Relaxed crystal structures

Cu2ZnGeTe3S (Cm), relaxed in r2SCAN:
{"group": "Cm", "cell": {"a": 8.23, "b": 8.303, "c": 7.087, "beta": 124.97}, "sites": [["Cu", "4b", 0, 0.2237, 0], ["Zn", "2a", 0.4654, 0, 0.4597], ["Ge", "2a", 0.0053, 0, 0.4672], ["Te", "2a", 0.6131, 0, 0.204], ["Te", "4b", 0.122, 0.2499, 0.7406], ["S", "2a", 0.1115, 0, 0.225]]}

CuZn3InS5 (C2221), relaxed in r2SCAN:
{"group": "C222_1", "cell": {"a": 5.442, "b": 27.296, "c": 5.442}, "sites": [["Cu", "4b", 0, 0.6493, 0.25], ["In", "4b", 0, 0.8505, 0.25], ["Zn", "4b", 0, 0.0488, 0.25], ["Zn", "4b", 0, 0.4513, 0.25], ["Zn", "4b", 0, 0.25, 0.25], ["S", "4a", 0.2495, 0, 0], ["S", "8c", 0.2636, 0.0976, 0.4866], ["S", "8c", 0.264, 0.2011, 0.014]]}
